Relaxed point defects in BaCdHfTe4 (Ama2)

Each is one defect in a periodic cell, named by the atoms that it adds and removes. Nearby atoms may have rearranged, and its site needn't be the most stable one. Unless it was free, the lattice is the bulk crystal's, which may come from another functional.

Ta in place of one Hf atom (Ba8Cd8Hf7TaTe32, charge -1, atomic moments summing to 1.3 μB), loosely relaxed in r2SCAN+rVV10:
56
Lattice="0 0 13.9353 0 12.2258 6.9677 -12.2937 0 6.9677" pbc="T T T"
Hf -3.048 2.897 3.385
Te -5.23 2.921 5.018
Te -0.861 2.958 5.021
Cd -3.046 3.034 6.857
Ba -6.146 0.007 6.959
Te -11.42 3.206 8.458
Te -7.018 3.205 8.46
Te -0.906 9.041 8.502
Te -5.279 9.064 8.508
Te -3.066 0.768 8.654
Te -3.083 5.122 8.767
Cd -9.22 3.053 10.297
Cd -3.093 9.156 10.341
Hf -3.094 2.896 10.352
Ba -12.253 6.121 10.432
Ba -6.186 6.119 10.434
Te -0.912 2.916 11.983
Te -5.279 2.959 11.992
Te -11.405 9.328 11.985
Te -7.034 9.329 11.984
Te -9.219 5.267 12.101
Te -3.086 6.891 12.138
Te -9.22 1.035 12.203
Te -3.059 11.244 12.25
Cd -3.094 3.031 13.826
Hf -3.051 9.02 13.839
Cd -9.219 9.201 13.818
Ba -12.218 0.091 13.889
Ba -6.221 0.093 13.891
Ta -9.218 3.218 13.862
Te -11.382 3.193 15.496
Te -7.056 3.195 15.498
Te -5.241 9.042 15.47
Te -0.868 9.066 15.475
Te -3.077 0.767 15.625
Te -9.218 11.471 15.622
Te -3.061 5.122 15.733
Te -9.219 7.133 15.725
Cd -9.219 3.062 17.296
Cd -3.054 9.16 17.308
Hf -9.219 9.352 17.33
Ba -12.274 6.084 17.39
Ba -6.166 6.088 17.389
Te -11.412 9.312 18.956
Te -7.027 9.311 18.956
Te -9.216 5.366 19.122
Te -3.059 6.894 19.104
Te -9.219 0.994 19.226
Te -3.088 11.246 19.219
Hf -9.218 3.231 20.793
Hf -3.095 9.021 20.807
Cd -9.22 9.246 20.787
Ba -12.292 0.001 20.895
Te -9.22 11.504 22.59
Te -9.22 7.152 22.694
Hf -9.22 9.378 24.286

Ta in place of one Hf atom (Ba8Cd8Hf7TaTe32, atomic moments summing to 0.7 μB), loosely relaxed in r2SCAN+rVV10:
56
Lattice="0 0 13.9353 0 12.2258 6.9677 -12.2937 0 6.9677" pbc="T T T"
Te -5.267 2.922 4.99
Te -0.892 2.913 5.005
Cd -3.084 3.028 6.833
Te -11.43 3.196 8.444
Te -7.032 3.195 8.445
Te -5.281 9.03 8.504
Te -0.905 9.047 8.508
Te -3.081 0.757 8.626
Te -3.092 5.111 8.752
Hf -3.09 2.88 10.333
Cd -9.233 3.065 10.258
Cd -3.099 9.136 10.338
Ba -12.278 6.077 10.444
Ba -6.182 6.078 10.444
Ba -0.025 6.128 10.444
Te -5.276 2.917 11.972
Te -0.898 2.92 11.96
Te -11.417 9.282 12.006
Te -7.041 9.285 12.004
Te -3.102 6.869 12.129
Te -9.231 5.254 12.162
Te -3.079 11.221 12.243
Te -9.229 1.149 12.325
Cd -3.084 3.027 13.801
Hf -3.076 8.995 13.838
Cd -9.229 9.193 13.838
Ba -12.271 0.014 13.903
Ba -6.188 0.017 13.904
Ba -6.147 12.216 13.9
Ta -9.23 3.275 13.967
Te -11.424 3.2 15.474
Te -7.035 3.204 15.473
Te -5.261 9.047 15.477
Te -0.886 9.03 15.471
Te -3.086 0.756 15.594
Te -9.229 11.479 15.636
Te -3.078 5.112 15.717
Te -9.227 7.113 15.739
Hf -3.076 2.88 17.3
Cd -9.228 3.097 17.316
Cd -3.067 9.135 17.306
Hf -9.23 9.345 17.326
Ba -6.14 6.131 17.413
Te -11.412 9.303 18.967
Te -7.047 9.307 18.966
Te -9.229 5.368 19.095
Te -3.064 6.869 19.099
Te -9.233 0.987 19.192
Te -3.089 11.221 19.21
Hf -9.23 3.224 20.766
Hf -3.09 8.997 20.806
Cd -9.229 9.172 20.809
Ba -0.018 12.215 20.866
Te -9.229 11.444 22.582
Te -9.227 7.088 22.735
Hf -9.229 9.332 24.307

Ta in place of one Hf atom (Ba16Cd16Hf15TaTe64, charge +1), relaxed in r2SCAN+rVV10:
112
Lattice="12.2937 -12.2258 0 -12.2937 -12.2258 0 0 -12.2258 -13.9353" pbc="T T T"
Te 0.881 -33.501 -12.385
Te -5.262 -27.633 -12.41
Te -0.884 -27.635 -12.406
Te 7.031 -27.632 -12.404
Te -7.03 -21.269 -12.387
Te 0.887 -21.259 -12.427
Te 5.265 -21.252 -12.429
Te -0.884 -15.413 -12.412
Te 3.07 -25.227 -12.272
Te -3.06 -23.693 -12.269
Te 9.206 -23.692 -12.267
Te -3.093 -31.568 -12.161
Te -9.219 -25.199 -12.226
Te -3.053 -19.343 -12.162
Te 3.073 -17.347 -12.172
Te 3.073 -29.583 -12.101
Cd -3.075 -27.543 -10.574
Hf -3.061 -21.57 -10.565
Hf 9.209 -21.568 -10.564
Cd -9.221 -21.358 -10.585
Cd 3.077 -21.371 -10.585
Cd -3.069 -15.318 -10.574
Hf 3.072 -15.128 -10.566
Ba -0.05 -30.555 -10.495
Hf 3.075 -27.332 -10.542
Ba -6.098 -18.327 -10.494
Ba 0.002 -18.343 -10.491
Ba 6.146 -18.341 -10.491
Te 0.887 -27.399 -8.91
Te -5.254 -21.537 -8.936
Te -0.874 -21.538 -8.935
Te 7.023 -21.531 -8.932
Te -7.031 -15.17 -8.91
Te 0.886 -15.139 -8.929
Te 5.261 -15.134 -8.932
Te -0.892 -9.313 -8.932
Te 3.072 -19.1 -8.786
Te -3.072 -17.588 -8.772
Te 9.217 -17.589 -8.773
Te -3.067 -25.463 -8.664
Te 3.075 -23.453 -8.674
Te -3.084 -13.237 -8.665
Te -9.223 -19.157 -8.647
Te 3.072 -11.182 -8.614
Cd 3.075 -27.466 -7.074
Cd -3.058 -21.428 -7.101
Cd 9.207 -21.426 -7.098
Ta -9.22 -21.26 -7.079
Hf 3.073 -21.225 -7.077
Hf -3.085 -15.463 -7.071
Hf 9.23 -15.464 -7.071
Cd 3.075 -15.266 -7.092
Ba -6.102 -24.49 -6.996
Ba 0.002 -24.45 -7.007
Ba 6.144 -24.445 -7.007
Ba -0.042 -12.266 -6.997
Te -7.081 -21.227 -5.545
Te -0.888 -15.418 -5.451
Te 0.939 -9.005 -5.541
Te -0.88 -27.638 -5.433
Te 0.884 -21.271 -5.442
Te 5.263 -21.265 -5.44
Te -5.266 -15.406 -5.43
Te 7.036 -15.414 -5.449
Te 3.072 -25.194 -5.286
Te -3.077 -23.691 -5.293
Te 3.074 -12.987 -5.296
Te -3.071 -11.465 -5.291
Te -3.095 -19.342 -5.194
Te 9.241 -19.341 -5.191
Te -9.223 -17.318 -5.16
Te 3.075 -17.34 -5.178
Hf -3.067 -21.563 -3.593
Cd 3.073 -21.37 -3.604
Cd -3.068 -15.309 -3.605
Cd 9.219 -15.311 -3.604
Hf -9.219 -15.085 -3.578
Hf 3.073 -15.114 -3.584
Hf -3.077 -9.336 -3.592
Cd 3.081 -9.136 -3.606
Ba -6.124 -18.287 -3.483
Ba 0 -18.339 -3.527
Ba 6.144 -18.333 -3.526
Ba -0.02 -6.065 -3.483
Te 0.885 -15.167 -1.951
Te 5.263 -15.163 -1.954
Te -0.86 -9.316 -2.001
Te 7.01 -9.312 -2
Te -0.889 -21.518 -1.945
Te -7.03 -15.121 -1.946
Te -5.256 -9.286 -1.944
Te 0.884 -2.904 -1.948
Te 3.071 -19.098 -1.796
Te -3.069 -17.579 -1.802
Te 3.073 -6.881 -1.828
Te -3.078 -5.356 -1.801
Te -3.077 -13.224 -1.701
Te 9.224 -13.226 -1.701
Te -9.221 -11.22 -1.679
Te 3.077 -11.232 -1.731
Cd -3.096 -21.425 -0.135
Hf 3.072 -21.216 -0.095
Hf -3.071 -15.449 -0.104
Cd 3.075 -15.283 -0.115
Cd -9.22 -15.24 -0.115
Ba 0.002 -12.235 -0.054
Ba 6.146 -12.229 -0.054
Cd -3.047 -9.199 -0.136
Hf 3.075 -9.01 -0.116
Hf -3.076 -3.225 -0.104
Ba -0.01 -24.451 -0.022
Ba -6.139 -12.225 -0.022

Ta in place of one Hf atom (Ba8Cd8Hf7TaTe32, atomic moments summing to 0.7 μB), relaxed in HSE06:
56
Lattice="0 0 13.9353 0 12.2258 6.9677 -12.2937 0 6.9677" pbc="T T T"
Te -5.262 2.917 4.986
Te -0.904 2.91 5.003
Cd -3.087 3.042 6.832
Ba -6.165 0.011 6.937
Te -11.424 3.182 8.438
Te -7.039 3.183 8.438
Te -5.272 9.03 8.496
Te -0.915 9.035 8.507
Te -3.079 0.775 8.618
Te -3.086 5.108 8.763
Hf -3.091 2.881 10.334
Cd -9.232 3.051 10.257
Cd -3.101 9.147 10.337
Ba -12.291 6.095 10.442
Ba -6.173 6.1 10.44
Ba -0.021 6.137 10.449
Te -5.264 2.909 11.972
Te -0.906 2.917 11.953
Te -11.407 9.285 11.997
Te -7.05 9.288 11.995
Te -3.096 6.885 12.128
Te -9.231 5.228 12.156
Te -9.22 1.159 12.33
Te -3.066 11.218 12.255
Cd -3.081 3.042 13.801
Hf -3.073 8.998 13.839
Cd -9.228 9.179 13.834
Ba -0.002 0.009 13.907
Ba -0.003 12.215 13.91
Ta -9.23 3.273 13.963
Te -11.406 3.205 15.468
Te -7.055 3.21 15.467
Te -5.248 9.038 15.475
Te -0.892 9.029 15.464
Te -3.096 0.774 15.585
Te -9.231 11.459 15.631
Te -3.074 5.109 15.73
Te -9.232 7.116 15.75
Hf -3.077 2.882 17.301
Cd -9.23 3.079 17.321
Cd -3.064 9.146 17.306
Hf -9.229 9.341 17.328
Ba -6.143 6.14 17.419
Te -11.405 9.301 18.962
Te -7.054 9.307 18.961
Te -9.23 5.354 19.089
Te -3.07 6.884 19.099
Te -9.226 0.987 19.212
Te -3.102 11.218 19.223
Hf -9.231 3.224 20.772
Hf -3.091 8.999 20.808
Cd -9.229 9.162 20.806
Ba -6.171 12.223 20.874
Te -9.231 11.432 22.579
Te -9.226 7.096 22.741
Hf -9.229 9.332 24.305

Ta in place of one Hf atom (Ba8Cd8Hf7TaTe32, charge -1, atomic moments summing to 1.3 μB), relaxed in HSE06:
56
Lattice="0 0 13.9353 0 12.2258 6.9677 -12.2937 0 6.9677" pbc="T T T"
Te -5.232 2.921 5.011
Te -0.881 2.961 5.011
Cd -3.054 3.052 6.853
Ba -6.15 0.031 6.953
Te -11.413 3.198 8.448
Te -7.025 3.198 8.45
Te -0.911 9.04 8.5
Te -5.267 9.067 8.502
Te -3.072 0.782 8.636
Te -3.091 5.124 8.779
Hf -3.085 2.895 10.348
Cd -9.221 3.039 10.293
Cd -3.091 9.17 10.34
Ba -12.244 6.098 10.447
Ba -6.195 6.1 10.448
Te -0.91 2.915 11.977
Te -5.261 2.961 11.981
Te -11.399 9.325 11.989
Te -7.039 9.327 11.989
Te -9.219 5.27 12.084
Te -3.067 6.908 12.127
Te -9.218 1.022 12.211
Te -3.057 11.242 12.263
Cd -3.088 3.05 13.821
Hf -3.054 9.02 13.84
Cd -9.219 9.184 13.824
Ba -12.21 0.107 13.898
Ba -6.229 0.108 13.9
Ta -9.218 3.218 13.866
Te -11.391 3.204 15.516
Te -7.047 3.205 15.517
Te -5.236 9.044 15.467
Te -0.879 9.069 15.47
Te -3.072 0.782 15.604
Te -9.219 11.458 15.613
Te -3.054 5.123 15.746
Te -9.221 7.125 15.743
Hf -3.057 2.895 17.315
Cd -9.219 3.053 17.306
Cd -3.057 9.174 17.307
Hf -9.218 9.351 17.33
Ba -12.277 6.085 17.385
Ba -6.157 6.084 17.384
Te -11.402 9.292 18.948
Te -7.037 9.295 18.95
Te -9.218 5.362 19.107
Te -3.076 6.909 19.092
Te -9.221 0.993 19.246
Te -3.09 11.243 19.232
Hf -9.219 3.238 20.788
Hf -3.092 9.019 20.807
Cd -9.221 9.218 20.788
Ba -12.286 0.034 20.89
Te -9.22 11.476 22.585
Te -9.22 7.148 22.718
Hf -9.219 9.37 24.294
